Relaxed point defects in PbRb8Br7 (P-43m)

Each is one defect in a periodic cell, named by the atoms that it adds and removes. Nearby atoms may have rearranged, and its site needn't be the most stable one. Unless it was free, the lattice is the bulk crystal's, which may come from another functional.

One interstitial Br atom (Br29Pb4Rb32, charge +3), loosely relaxed in r2SCAN+rVV10:
65
Lattice="13.7565 0 0 0 13.7565 0 0 0 13.7565" pbc="T T T"
Pb 0.499 11.464 0.058
Br 5.317 12.136 1.439
Br 11.81 12.646 1.353
Rb 5.177 8.468 1.471
Br 4.967 5.125 1.619
Br 1.607 8.338 1.607
Br 8.541 8.691 1.591
Rb 11.927 8.705 1.62
Rb 8.541 12.08 1.639
Br 8.418 1.755 1.703
Rb 1.555 5.072 1.712
Rb 8.435 5.26 1.686
Br 11.912 5.387 1.685
Pb 1.245 0.859 1.843
Rb 5.185 1.816 1.771
Rb 11.536 2.228 2.169
Rb 2.815 10.918 2.992
Br 4.867 8.868 4.89
Br 11.836 8.796 5.005
Br 8.542 12.186 5.017
Rb 11.94 12.214 4.987
Br 4.986 1.898 5.126
Br 1.535 5.206 5.107
Rb 4.992 5.345 5.091
Br 8.425 5.284 5.098
Rb 8.394 8.729 5.051
Rb 8.44 1.865 5.222
Rb 11.842 5.351 5.194
Rb 5.198 12.308 5.222
Br 11.917 1.876 5.331
Rb 1.416 8.556 5.28
Rb 1.59 1.868 5.402
Br 1.522 12.253 5.499
Br 11.929 12.115 8.31
Rb 5.014 8.624 8.397
Rb 11.863 8.607 8.439
Rb 8.465 12.094 8.435
Rb 5.09 1.776 8.537
Rb 8.447 5.22 8.55
Rb 1.559 5.278 8.541
Br 8.444 8.684 8.51
Br 4.985 12.097 8.506
Br 1.538 1.762 8.633
Rb 11.889 1.765 8.614
Br 4.971 5.181 8.55
Br 11.907 5.17 8.636
Br 1.556 8.719 8.622
Br 8.503 1.752 8.663
Rb 1.571 12.115 8.766
Rb 11.568 11.627 11.439
Rb 2.16 2.313 11.657
Rb 5.366 11.821 11.734
Br 5.09 8.52 11.851
Rb 8.532 8.52 11.921
Br 12.029 8.502 11.946
Rb 1.717 8.564 11.943
Br 5.249 1.553 12.04
Rb 5.164 5.142 11.953
Br 8.571 5.092 12.021
Rb 11.952 5.208 12.033
Br 8.519 12.07 11.98
Rb 8.553 1.708 12.058
Br 1.604 5.358 12.052
Pb 13.231 0.596 13.104
Pb 2.817 13.22 13.714

One interstitial Br atom (Br29Pb4Rb32, charge -1), loosely relaxed in r2SCAN+rVV10:
65
Lattice="13.7565 0 0 0 13.7565 0 0 0 13.7565" pbc="T T T"
Pb 0.975 0.967 0.98
Pb 12.552 12.557 0.972
Br 5.347 5.343 1.482
Rb 5.376 1.568 1.569
Rb 1.572 5.374 1.574
Rb 12.165 8.839 1.568
Rb 8.842 12.162 1.566
Rb 8.628 5.277 1.698
Rb 5.282 8.624 1.699
Br 8.723 8.719 1.669
Br 8.585 1.838 1.84
Br 11.971 5.519 1.799
Br 1.842 8.585 1.839
Br 5.522 11.967 1.796
Rb 11.764 2.26 2.265
Rb 2.263 11.765 2.262
Br 2.982 2.974 2.972
Rb 4.943 4.936 4.939
Rb 12.158 12.155 4.859
Br 12.021 8.694 5.045
Br 8.698 12.017 5.043
Br 8.506 5.142 5.142
Br 5.146 8.5 5.143
Rb 8.589 8.584 5.1
Br 5.341 1.48 5.342
Rb 8.628 1.698 5.279
Br 1.486 5.338 5.344
Rb 11.933 5.255 5.257
Rb 1.702 8.623 5.28
Rb 5.26 11.926 5.256
Rb 1.58 1.574 5.375
Br 11.976 1.798 5.522
Br 1.802 11.97 5.52
Br 11.923 11.921 8.191
Br 5.145 5.141 8.505
Rb 12.03 8.476 8.476
Rb 8.477 12.027 8.475
Rb 5.281 1.697 8.628
Br 1.842 1.839 8.588
Rb 8.587 5.1 8.584
Rb 1.701 5.278 8.627
Rb 5.103 8.583 8.585
Br 8.583 8.58 8.58
Br 8.723 1.67 8.72
Br 12.02 5.044 8.696
Br 1.673 8.719 8.721
Br 5.045 12.015 8.694
Rb 12.166 1.565 8.841
Rb 1.568 12.163 8.841
Rb 11.414 11.416 11.411
Rb 2.268 2.262 11.768
Rb 5.259 5.255 11.931
Br 11.925 8.193 11.923
Br 8.195 11.923 11.921
Br 5.524 1.796 11.97
Br 8.698 5.045 12.017
Br 1.801 5.52 11.972
Rb 8.479 8.477 12.026
Br 5.047 8.694 12.017
Rb 8.844 1.567 12.164
Rb 12.156 4.86 12.154
Rb 1.57 8.842 12.163
Rb 4.861 12.153 12.152
Pb 12.549 0.967 12.552
Pb 0.978 12.557 12.552

Rb in place of one Pb atom (Br28Pb3Rb33, charge +1, atomic moments summing to 0.8 μB), loosely relaxed in r2SCAN+rVV10:
64
Lattice="13.7565 0 0 0 13.7565 0 0 0 13.7565" pbc="T T T"
Pb 12.645 12.645 1.066
Rb 1.478 1.516 1.475
Rb 5.237 1.629 1.633
Rb 1.645 5.253 1.647
Rb 12.1 8.778 1.589
Rb 8.78 12.098 1.589
Br 5.026 5.018 1.685
Rb 8.528 5.254 1.719
Rb 5.257 8.523 1.719
Br 8.659 8.656 1.692
Br 8.386 1.788 1.786
Br 12.034 5.392 1.785
Br 1.792 8.404 1.791
Br 5.397 12.02 1.782
Rb 11.493 2.201 2.198
Rb 2.198 11.515 2.199
Rb 12.098 12.099 4.935
Br 5.019 1.682 5.018
Br 1.685 5.026 5.029
Rb 5.143 5.14 5.143
Br 8.586 5.149 5.148
Br 5.15 8.583 5.148
Rb 8.626 8.625 5.138
Br 12.073 8.656 5.054
Br 8.655 12.072 5.054
Rb 1.631 1.637 5.234
Rb 12.007 5.244 5.244
Rb 5.242 12.005 5.242
Rb 8.521 1.719 5.252
Rb 1.721 8.529 5.257
Br 12.022 1.786 5.391
Br 1.783 12.028 5.396
Br 11.947 11.945 8.269
Br 1.785 1.788 8.384
Rb 5.25 1.717 8.521
Rb 1.72 5.254 8.53
Rb 12.02 8.504 8.503
Rb 8.506 12.017 8.503
Br 5.15 5.146 8.586
Rb 8.626 5.138 8.623
Rb 5.14 8.622 8.624
Br 8.589 8.587 8.587
Br 8.652 1.692 8.653
Br 12.073 5.054 8.656
Br 1.695 8.656 8.659
Br 5.055 12.07 8.655
Rb 12.095 1.588 8.776
Rb 1.589 12.098 8.779
Rb 2.191 2.194 11.49
Rb 11.518 11.514 11.512
Br 11.95 8.269 11.947
Br 8.274 11.945 11.946
Br 5.385 1.778 12.023
Rb 5.243 5.238 12.007
Br 1.784 5.385 12.037
Rb 8.506 8.502 12.017
Rb 8.772 1.589 12.095
Rb 12.097 4.934 12.098
Br 8.655 5.053 12.072
Br 5.057 8.65 12.072
Rb 1.592 8.774 12.1
Rb 4.937 12.092 12.097
Pb 12.631 1.067 12.637
Pb 1.066 12.642 12.647

Rb in place of one Pb atom (Br28Pb3Rb33, charge +3), relaxed in r2SCAN+rVV10:
64
Lattice="13.7565 0 0 0 13.7565 0 0 0 13.7565" pbc="T T T"
Pb 12.49 12.81 1.143
Rb 1.938 5.679 1.489
Br 5.143 5.095 1.615
Rb 8.508 5.258 1.609
Rb 12.118 8.58 1.623
Br 8.725 8.658 1.637
Rb 8.573 12.075 1.622
Rb 4.824 1.704 1.696
Br 7.956 1.697 1.695
Br 12.35 5.119 1.66
Rb 5.294 8.621 1.694
Br 5.258 12.09 1.712
Br 1.778 8.788 1.757
Rb 10.89 2.285 2.267
Rb 2.115 11.874 2.277
Rb 0.605 2.538 2.532
Br 1.799 4.814 4.81
Br 8.768 4.99 4.989
Br 12.148 8.553 5.027
Rb 12.099 11.943 5.025
Br 8.71 11.996 5.03
Br 5.139 1.616 5.088
Br 12.341 1.664 5.105
Rb 5.291 5.08 5.08
Br 5.215 8.505 5.109
Rb 8.676 8.522 5.102
Rb 12.13 5.197 5.19
Rb 1.807 8.471 5.234
Rb 5.287 11.921 5.218
Rb 8.507 1.609 5.251
Br 1.772 11.939 5.467
Rb 1.93 1.49 5.674
Br 12.048 11.99 8.322
Br 12.147 5.03 8.547
Br 5.214 5.108 8.503
Rb 8.675 5.1 8.522
Rb 1.807 5.23 8.472
Rb 12.073 8.475 8.471
Rb 8.517 11.962 8.467
Rb 12.118 1.627 8.571
Rb 5.293 1.692 8.613
Br 8.661 8.549 8.552
Br 1.729 8.642 8.644
Rb 5.195 8.58 8.582
Br 5.089 12.044 8.627
Br 8.726 1.635 8.652
Br 1.776 1.754 8.781
Rb 1.689 12.047 8.8
Rb 11.426 11.428 11.424
Rb 2.133 2.273 11.859
Rb 12.105 5.029 11.939
Rb 5.292 5.213 11.917
Br 1.777 5.459 11.941
Br 8.715 5.026 11.997
Br 12.048 8.327 11.985
Rb 8.519 8.465 11.965
Br 5.09 8.624 12.047
Rb 1.688 8.793 12.048
Rb 5.015 12.04 12.04
Br 8.318 11.962 11.966
Rb 8.581 1.618 12.071
Br 5.269 1.711 12.082
Pb 12.508 1.148 12.82
Pb 0.798 12.766 12.768

Rb in place of one Pb atom (Br28Pb3Rb33, charge -1, atomic moments summing to 0.8 μB), relaxed in r2SCAN+rVV10:
64
Lattice="13.7565 0 0 0 13.7565 0 0 0 13.7565" pbc="T T T"
Pb 12.502 12.448 0.97
Rb 1.195 1.358 1.332
Rb 12.108 8.749 1.508
Rb 8.786 12.108 1.499
Rb 8.653 5.24 1.725
Br 5.254 5.257 1.747
Br 8.641 8.634 1.686
Rb 5.251 8.653 1.726
Rb 5.213 1.785 1.777
Br 8.418 1.816 1.828
Rb 1.793 5.237 1.762
Br 12.103 5.357 1.801
Br 1.825 8.459 1.843
Br 5.396 12.09 1.783
Rb 11.588 2.084 2.102
Rb 2.135 11.649 2.18
Rb 12.147 12.131 4.797
Br 12.071 8.646 5.02
Br 8.66 12.067 5.017
Rb 8.643 8.64 5.112
Br 5.24 1.745 5.248
Rb 1.773 1.752 5.225
Br 1.744 5.228 5.232
Rb 5.181 5.176 5.179
Br 8.638 5.174 5.177
Rb 12.08 5.229 5.221
Br 5.174 8.638 5.179
Rb 5.241 12.084 5.223
Rb 8.64 1.723 5.253
Rb 1.723 8.636 5.275
Br 12.081 1.81 5.377
Br 1.818 12.063 5.452
Br 11.883 11.862 8.136
Br 1.838 1.844 8.445
Rb 12.011 8.466 8.465
Rb 8.473 12.018 8.468
Rb 5.263 1.726 8.644
Br 8.653 1.682 8.648
Br 12.075 5.023 8.639
Rb 8.648 5.109 8.643
Br 5.177 5.18 8.642
Rb 1.726 5.276 8.638
Rb 5.109 8.647 8.646
Br 8.563 8.567 8.571
Br 5.016 12.073 8.649
Br 1.676 8.683 8.683
Rb 12.122 1.508 8.753
Rb 1.503 12.152 8.807
Rb 11.36 11.427 11.432
Rb 2.154 2.19 11.63
Br 11.884 8.133 11.861
Br 8.089 11.871 11.87
Rb 8.473 8.468 12.022
Rb 8.799 1.496 12.121
Br 5.414 1.799 12.082
Rb 12.152 4.797 12.122
Br 8.669 5.017 12.07
Rb 5.25 5.239 12.088
Br 1.823 5.456 12.074
Br 5.013 8.664 12.072
Rb 4.783 12.139 12.125
Rb 1.498 8.821 12.152
Pb 12.509 0.973 12.432
Pb 0.907 12.556 12.536

Rb in place of one Pb atom (Br28Pb3Rb33, charge +2, atomic moments summing to 0.4 μB), loosely relaxed in r2SCAN+rVV10:
64
Lattice="13.7565 0 0 0 13.7565 0 0 0 13.7565" pbc="T T T"
Pb 12.621 12.882 1.178
Rb 1.898 5.629 1.476
Br 5.135 5.074 1.6
Rb 8.518 5.252 1.597
Br 8.729 8.65 1.636
Rb 12.144 8.693 1.593
Rb 8.7 12.099 1.58
Rb 4.796 1.64 1.656
Br 7.935 1.713 1.707
Br 12.29 5.208 1.727
Rb 5.303 8.598 1.683
Br 1.813 8.743 1.774
Br 5.371 12.034 1.763
Rb 10.905 2.289 2.227
Rb 2.189 11.841 2.31
Rb 0.556 2.438 2.38
Br 1.792 4.778 4.773
Br 8.754 4.997 4.989
Br 12.141 8.576 5.024
Br 8.709 11.979 5.027
Rb 12.128 11.997 4.981
Br 5.127 1.599 5.08
Br 12.293 1.724 5.148
Rb 5.275 5.056 5.056
Br 5.217 8.49 5.11
Rb 8.684 8.521 5.09
Rb 8.522 1.6 5.229
Rb 12.139 5.201 5.206
Rb 1.797 8.47 5.231
Rb 5.289 11.913 5.24
Br 1.796 11.917 5.527
Rb 1.88 1.48 5.636
Br 11.995 11.953 8.296
Br 5.224 5.118 8.483
Rb 8.686 5.091 8.517
Rb 1.802 5.222 8.479
Br 8.638 8.536 8.531
Rb 12.067 8.484 8.48
Rb 8.514 11.962 8.476
Br 8.706 1.639 8.619
Rb 5.285 1.688 8.606
Br 12.143 5.031 8.578
Br 1.732 8.634 8.638
Rb 5.183 8.586 8.584
Rb 12.133 1.594 8.693
Br 5.072 12.034 8.654
Br 1.819 1.785 8.769
Rb 1.632 12.07 8.883
Rb 11.493 11.553 11.498
Rb 2.074 2.226 11.914
Rb 5.277 5.219 11.908
Br 1.795 5.47 11.922
Br 8.282 11.922 11.932
Br 5.285 1.754 12.044
Br 8.698 5.034 11.979
Rb 12.115 5.001 11.996
Br 11.987 8.338 11.953
Rb 8.512 8.479 11.956
Br 5.069 8.636 12.035
Rb 8.622 1.587 12.061
Rb 1.635 8.839 12.06
Rb 4.956 12.077 12.091
Pb 12.424 1.166 12.742
Pb 0.927 12.72 12.806

Rb in place of one Pb atom (Br28Pb3Rb33, charge -2, atomic moments summing to 0.4 μB), loosely relaxed in r2SCAN+rVV10:
64
Lattice="13.7565 0 0 0 13.7565 0 0 0 13.7565" pbc="T T T"
Pb 12.511 12.529 1.036
Rb 1.268 1.27 1.265
Rb 12.125 8.836 1.488
Rb 8.842 12.128 1.482
Rb 5.223 1.724 1.725
Rb 1.718 5.218 1.728
Br 5.222 5.229 1.713
Rb 8.631 5.239 1.706
Rb 5.242 8.636 1.712
Br 8.629 8.626 1.688
Br 8.445 1.842 1.84
Br 12.035 5.454 1.83
Br 5.462 12.036 1.833
Br 1.838 8.441 1.857
Rb 11.672 2.124 2.134
Rb 2.132 11.67 2.145
Rb 12.158 12.151 4.769
Br 12.058 8.642 5.039
Br 8.651 12.055 5.036
Rb 5.136 5.141 5.139
Rb 8.642 8.64 5.1
Rb 1.726 1.732 5.212
Br 5.231 1.716 5.23
Rb 8.639 1.707 5.238
Br 1.711 5.238 5.233
Br 8.6 5.171 5.17
Rb 12.052 5.231 5.231
Br 5.171 8.606 5.176
Rb 5.238 12.059 5.235
Rb 1.708 8.644 5.265
Br 12.042 1.83 5.455
Br 1.835 12.049 5.475
Br 11.865 11.866 8.11
Br 1.838 1.859 8.434
Rb 12.024 8.495 8.493
Rb 8.491 12.025 8.485
Rb 5.241 1.713 8.635
Br 8.628 1.689 8.624
Br 12.058 5.041 8.642
Rb 8.642 5.102 8.638
Br 5.171 5.177 8.603
Rb 1.708 5.266 8.638
Rb 5.1 8.648 8.647
Br 8.555 8.558 8.556
Br 5.034 12.064 8.648
Br 1.689 8.653 8.651
Rb 12.125 1.492 8.833
Rb 1.482 12.146 8.866
Rb 11.444 11.474 11.463
Rb 2.126 2.13 11.661
Br 11.87 8.115 11.863
Br 8.082 11.864 11.857
Br 5.455 1.834 12.037
Br 1.835 5.467 12.045
Rb 8.496 8.492 12.024
Rb 8.833 1.49 12.125
Br 8.65 5.042 12.054
Rb 5.237 5.236 12.056
Br 5.039 8.649 12.062
Rb 1.489 8.856 12.143
Rb 12.155 4.776 12.15
Rb 4.736 12.159 12.16
Pb 12.516 1.025 12.524
Pb 1.022 12.512 12.502

Rb in place of one Br atom (Br27Pb4Rb33, charge +2), relaxed in r2SCAN+rVV10:
64
Lattice="13.7565 0 0 0 13.7565 0 0 0 13.7565" pbc="T T T"
Pb 12.535 12.539 0.74
Pb 0.975 0.975 0.87
Rb 4.985 1.64 1.595
Rb 1.641 4.986 1.596
Br 5.083 5.083 1.712
Rb 12.139 8.709 1.678
Rb 8.707 12.139 1.679
Rb 8.517 5.241 1.778
Rb 5.241 8.516 1.778
Br 8.697 8.696 1.81
Br 8.32 1.788 1.865
Br 11.976 5.396 1.886
Br 1.788 8.321 1.864
Br 5.393 11.974 1.885
Rb 11.561 2.155 2.157
Rb 2.152 11.564 2.152
Rb 12.237 12.236 4.134
Rb 1.657 1.657 4.903
Br 5.09 1.684 5.081
Br 1.685 5.09 5.081
Rb 5.144 5.142 5.127
Rb 8.59 8.589 5.197
Rb 8.505 1.773 5.258
Br 8.627 5.189 5.261
Rb 12.048 5.16 5.27
Rb 1.774 8.504 5.257
Br 5.189 8.626 5.261
Br 12.072 8.829 5.311
Rb 5.161 12.047 5.269
Br 8.83 12.071 5.312
Br 11.965 1.523 5.471
Br 1.524 11.964 5.469
Rb 11.375 11.373 7.326
Br 1.851 1.849 8.222
Rb 5.274 1.838 8.504
Rb 1.839 5.274 8.505
Br 5.265 5.265 8.593
Br 8.827 1.695 8.689
Br 12.127 4.864 8.699
Rb 8.685 5.135 8.699
Rb 5.136 8.684 8.699
Br 1.696 8.826 8.689
Br 9.125 9.124 8.7
Br 4.865 12.125 8.698
Rb 12.266 1.671 8.793
Rb 12.277 8.004 8.772
Rb 1.673 12.264 8.791
Rb 8.005 12.276 8.773
Rb 11.337 11.34 11.43
Rb 2.232 2.234 11.477
Br 5.456 1.795 11.927
Br 1.795 5.458 11.927
Br 8.706 5.099 12.098
Rb 5.252 5.252 12.062
Br 11.965 8.201 12.068
Br 5.098 8.706 12.098
Br 8.199 11.965 12.07
Rb 8.773 1.637 12.211
Rb 12.167 4.859 12.236
Rb 8.502 8.503 12.163
Rb 1.637 8.775 12.21
Rb 4.856 12.167 12.235
Pb 12.556 1.017 12.433
Pb 1.013 12.561 12.432

Rb in place of one Br atom (Br27Pb4Rb33, charge +1, atomic moments summing to 0.4 μB), loosely relaxed in r2SCAN+rVV10:
64
Lattice="13.7565 0 0 0 13.7565 0 0 0 13.7565" pbc="T T T"
Pb 12.606 12.612 0.852
Pb 1.041 1.049 1.046
Rb 4.942 1.618 1.61
Rb 1.617 4.95 1.61
Br 5.075 5.077 1.719
Br 8.687 8.688 1.744
Rb 12.145 8.765 1.667
Rb 8.762 12.146 1.664
Br 8.284 1.791 1.842
Rb 8.508 5.237 1.765
Br 1.79 8.293 1.837
Rb 5.235 8.509 1.764
Br 11.956 5.447 1.865
Br 5.444 11.958 1.861
Rb 11.526 2.213 2.142
Rb 2.209 11.534 2.136
Rb 12.381 12.386 4.367
Rb 1.658 1.659 4.945
Br 5.093 1.699 5.088
Br 1.702 5.092 5.087
Rb 5.145 5.142 5.147
Rb 8.581 8.576 5.115
Br 8.618 5.187 5.228
Br 5.191 8.616 5.227
Br 12.1 8.708 5.185
Br 8.714 12.096 5.184
Rb 8.507 1.776 5.263
Rb 12.055 5.196 5.271
Rb 1.779 8.507 5.259
Rb 5.198 12.052 5.267
Br 11.953 1.75 5.425
Br 1.75 11.953 5.418
Rb 11.082 11.076 7.236
Br 1.817 1.814 8.275
Rb 5.224 1.817 8.516
Rb 1.82 5.221 8.514
Br 5.248 5.245 8.612
Br 8.854 8.849 8.612
Br 8.689 1.762 8.693
Br 12.122 4.85 8.714
Rb 8.68 5.19 8.678
Br 1.768 8.686 8.69
Rb 5.195 8.676 8.677
Br 4.853 12.118 8.711
Rb 12.179 1.517 8.786
Rb 12.254 8.083 8.785
Rb 1.522 12.175 8.781
Rb 8.086 12.247 8.78
Rb 11.458 11.461 11.434
Rb 2.243 2.247 11.519
Br 5.476 1.802 11.947
Br 1.802 5.479 11.946
Br 8.706 5.097 12.099
Rb 5.255 5.256 12.067
Br 11.955 8.241 12.086
Rb 8.52 8.52 12.102
Br 5.097 8.706 12.097
Br 8.237 11.955 12.083
Rb 8.808 1.627 12.187
Rb 12.17 4.894 12.221
Rb 1.627 8.813 12.183
Rb 4.891 12.171 12.217
Pb 12.665 1.088 12.545
Pb 1.081 12.675 12.54

Pb in place of one Rb atom (Br28Pb5Rb31, charge +1), relaxed in r2SCAN+rVV10:
64
Lattice="13.7565 0 0 0 13.7565 0 0 0 13.7565" pbc="T T T"
Pb 0.939 0.969 0.965
Pb 12.544 12.576 1.068
Rb 4.994 1.649 1.648
Rb 1.635 5.009 1.645
Rb 12.08 8.742 1.641
Rb 8.708 12.098 1.649
Br 5.061 5.073 1.694
Rb 8.5 5.246 1.715
Rb 5.228 8.511 1.715
Br 8.649 8.667 1.694
Br 8.301 1.766 1.766
Br 11.986 5.409 1.783
Br 1.749 8.317 1.752
Br 5.375 11.998 1.774
Rb 11.463 2.239 2.239
Rb 2.194 11.492 2.209
Rb 1.633 1.645 5.008
Br 5.06 1.694 5.072
Br 1.693 5.068 5.068
Rb 5.145 5.145 5.145
Br 8.603 5.142 5.142
Br 5.14 8.601 5.142
Rb 8.608 8.611 5.138
Br 12.057 8.693 5.1
Br 8.676 12.061 5.104
Rb 12.095 12.113 5.104
Rb 8.498 1.716 5.245
Rb 1.712 8.506 5.234
Rb 12.025 5.266 5.267
Rb 5.248 12.025 5.258
Br 11.985 1.781 5.41
Br 1.766 11.993 5.392
Br 1.75 1.753 8.316
Br 12.004 12.009 8.44
Rb 5.228 1.715 8.51
Rb 1.712 5.234 8.506
Br 5.141 5.143 8.601
Rb 8.608 5.139 8.611
Rb 5.134 8.61 8.61
Br 8.568 8.574 8.573
Rb 12.003 8.589 8.59
Rb 8.583 12.008 8.592
Rb 12.081 1.641 8.743
Br 8.649 1.695 8.666
Br 12.057 5.099 8.694
Br 1.69 8.656 8.655
Rb 1.636 12.085 8.729
Br 5.093 12.059 8.687
Rb 2.192 2.209 11.493
Pb 11.832 11.864 11.867
Br 5.373 1.774 11.997
Rb 5.248 5.259 12.025
Br 1.766 5.393 11.994
Br 12.003 8.436 12.009
Rb 8.583 8.593 12.007
Br 8.421 12.016 12.014
Rb 8.706 1.651 12.097
Br 8.676 5.106 12.061
Rb 12.097 5.102 12.115
Rb 1.635 8.729 12.085
Br 5.093 8.687 12.059
Rb 5.093 12.106 12.106
Pb 12.542 1.07 12.579
Pb 1.037 12.58 12.58

Pb in place of one Rb atom (Br28Pb5Rb31, charge +3), relaxed in r2SCAN+rVV10:
64
Lattice="13.7565 0 0 0 13.7565 0 0 0 13.7565" pbc="T T T"
Pb 0.983 1.02 0.621
Pb 12.443 12.376 0.672
Rb 5.12 1.686 1.673
Br 8.429 1.723 1.706
Rb 1.681 5.122 1.676
Br 5.074 5.079 1.689
Rb 8.503 5.237 1.724
Br 12.019 5.341 1.729
Br 1.714 8.43 1.724
Rb 5.229 8.51 1.725
Br 8.667 8.675 1.691
Br 5.337 12.025 1.721
Rb 12.058 8.628 1.79
Rb 8.633 12.069 1.757
Rb 11.542 2.218 2.309
Rb 2.221 11.546 2.323
Rb 1.692 1.699 5.067
Br 5.078 1.681 5.068
Br 1.674 5.085 5.07
Br 8.618 5.131 5.137
Rb 5.148 5.154 5.15
Br 5.117 8.625 5.138
Br 8.684 12.056 5.141
Rb 8.502 1.729 5.231
Rb 1.715 8.507 5.247
Rb 8.571 8.584 5.16
Br 12.044 8.699 5.168
Rb 12.019 5.255 5.256
Rb 5.242 12.026 5.251
Br 12.038 1.692 5.412
Br 1.673 12.045 5.423
Rb 12.045 12.064 5.361
Br 1.673 1.694 8.335
Rb 5.235 1.725 8.489
Rb 1.71 5.256 8.49
Rb 8.55 12.049 8.536
Br 5.11 5.125 8.628
Rb 8.571 5.173 8.59
Rb 5.154 8.586 8.594
Rb 12.03 8.579 8.561
Br 8.636 8.655 8.639
Br 8.663 1.692 8.661
Rb 12.041 1.865 8.693
Br 12.044 5.204 8.699
Br 1.672 8.684 8.678
Rb 1.84 12.063 8.702
Br 5.178 12.057 8.69
Br 12.184 12.212 8.767
Rb 2.286 2.313 11.371
Pb 11.418 11.458 11.493
Br 5.347 1.717 12.022
Rb 8.608 1.727 12.05
Rb 5.237 5.253 12.038
Br 1.7 5.374 12.024
Rb 8.474 8.494 12.044
Br 8.682 5.103 12.051
Rb 12.066 5.218 12.09
Rb 1.709 8.635 12.069
Br 11.986 8.599 12.093
Br 5.086 8.695 12.054
Br 8.562 12.008 12.06
Rb 5.192 12.08 12.081
Pb 12.334 1.023 12.648
Pb 1.098 12.37 12.648

Pb in place of one Rb atom (Br28Pb5Rb31, charge -1), loosely relaxed in r2SCAN+rVV10:
64
Lattice="13.7565 0 0 0 13.7565 0 0 0 13.7565" pbc="T T T"
Pb 0.993 0.958 0.985
Pb 12.238 12.818 1.304
Rb 4.893 1.605 1.589
Rb 1.595 4.904 1.597
Rb 12.076 8.82 1.608
Rb 8.638 12.142 1.585
Br 5.062 5.078 1.694
Rb 8.505 5.274 1.709
Rb 5.198 8.519 1.707
Br 8.613 8.679 1.731
Br 8.241 1.858 1.794
Br 11.955 5.489 1.834
Br 1.768 8.217 1.772
Br 5.275 11.95 1.761
Rb 1.989 11.459 1.996
Rb 11.502 2.304 2.238
Rb 1.59 1.608 4.895
Rb 12.051 12.176 4.97
Br 5.065 1.689 5.064
Br 1.694 5.081 5.062
Rb 5.128 5.115 5.13
Br 12.053 8.706 5.148
Br 8.586 12.049 5.116
Rb 8.519 1.696 5.227
Br 8.585 5.157 5.162
Rb 1.704 8.523 5.204
Br 5.157 8.558 5.158
Rb 8.627 8.633 5.158
Rb 5.183 12.011 5.185
Rb 12.028 5.297 5.291
Br 1.76 11.953 5.281
Br 11.964 1.864 5.463
Br 1.794 1.863 8.243
Br 11.971 12.024 8.245
Rb 5.227 1.693 8.517
Rb 1.705 5.278 8.505
Rb 8.64 5.134 8.644
Br 5.159 5.154 8.587
Rb 5.152 8.63 8.628
Br 8.58 8.557 8.586
Br 1.725 8.682 8.617
Br 5.115 12.046 8.588
Rb 8.63 12.019 8.631
Rb 1.575 12.145 8.642
Br 8.659 1.716 8.659
Br 12.065 5.092 8.709
Rb 12.137 1.568 8.806
Rb 12.035 8.686 8.753
Rb 2.249 2.31 11.505
Br 5.478 1.86 11.965
Rb 5.294 5.293 12.029
Br 1.837 5.492 11.958
Rb 8.748 8.671 12.04
Br 8.271 12.011 11.977
Rb 4.997 12.171 12.049
Rb 8.822 1.561 12.137
Br 8.712 5.086 12.07
Br 12.067 7.949 12.071
Br 5.152 8.702 12.055
Rb 1.612 8.819 12.081
Rb 12.176 4.738 12.172
Pb 1.337 12.826 12.261
Pb 12.396 11.471 12.356
Pb 12.571 0.91 12.55

Pb in place of one Rb atom (Br28Pb5Rb31, charge -3), loosely relaxed in r2SCAN+rVV10:
64
Lattice="13.7565 0 0 0 13.7565 0 0 0 13.7565" pbc="T T T"
Pb 12.728 12.668 1.078
Rb 12.11 8.989 1.295
Pb 1.231 1.442 1.438
Rb 8.868 12.139 1.393
Rb 4.95 1.641 1.64
Rb 1.577 5.064 1.623
Br 5.116 5.157 1.736
Rb 8.537 5.243 1.716
Br 1.798 8.432 1.74
Rb 5.215 8.582 1.698
Br 8.617 8.651 1.737
Br 8.337 1.82 1.82
Br 11.887 5.599 1.83
Br 5.526 11.96 1.834
Rb 2.243 11.753 2.076
Rb 11.644 2.269 2.265
Rb 12.2 12.217 4.685
Br 12.082 8.677 5.001
Rb 1.573 1.62 5.063
Br 1.753 5.145 5.146
Rb 8.688 8.68 5.136
Br 8.675 12.082 5.063
Br 5.114 1.737 5.155
Rb 8.535 1.714 5.241
Rb 5.154 5.151 5.15
Br 8.599 5.193 5.195
Rb 12.079 5.241 5.242
Rb 1.717 8.547 5.15
Br 5.206 8.592 5.174
Rb 5.259 12.058 5.236
Br 1.855 11.906 5.407
Br 11.883 1.828 5.596
Br 11.956 11.873 7.877
Br 1.8 1.742 8.43
Rb 1.721 5.152 8.548
Rb 5.215 1.7 8.582
Br 5.21 5.176 8.591
Br 1.752 8.569 8.568
Br 8.58 8.57 8.571
Rb 12.062 8.633 8.636
Br 8.618 1.736 8.65
Br 12.085 4.999 8.679
Rb 8.692 5.135 8.682
Rb 5.155 8.66 8.658
Rb 1.45 12.049 8.739
Br 5.03 12.063 8.654
Rb 8.712 12.052 8.754
Rb 12.111 1.296 8.985
Rb 2.24 2.078 11.751
Br 1.858 5.41 11.908
Br 11.957 7.873 11.876
Br 7.658 11.944 11.946
Br 5.522 1.835 11.958
Rb 1.45 8.74 12.047
Pb 11.408 11.984 11.989
Rb 8.861 1.393 12.138
Br 8.678 5.061 12.084
Rb 5.261 5.237 12.057
Br 5.03 8.655 12.061
Rb 8.714 8.752 12.053
Rb 12.206 4.683 12.22
Rb 4.493 12.21 12.209
Pb 0.632 12.273 12.271
Pb 12.715 1.076 12.66
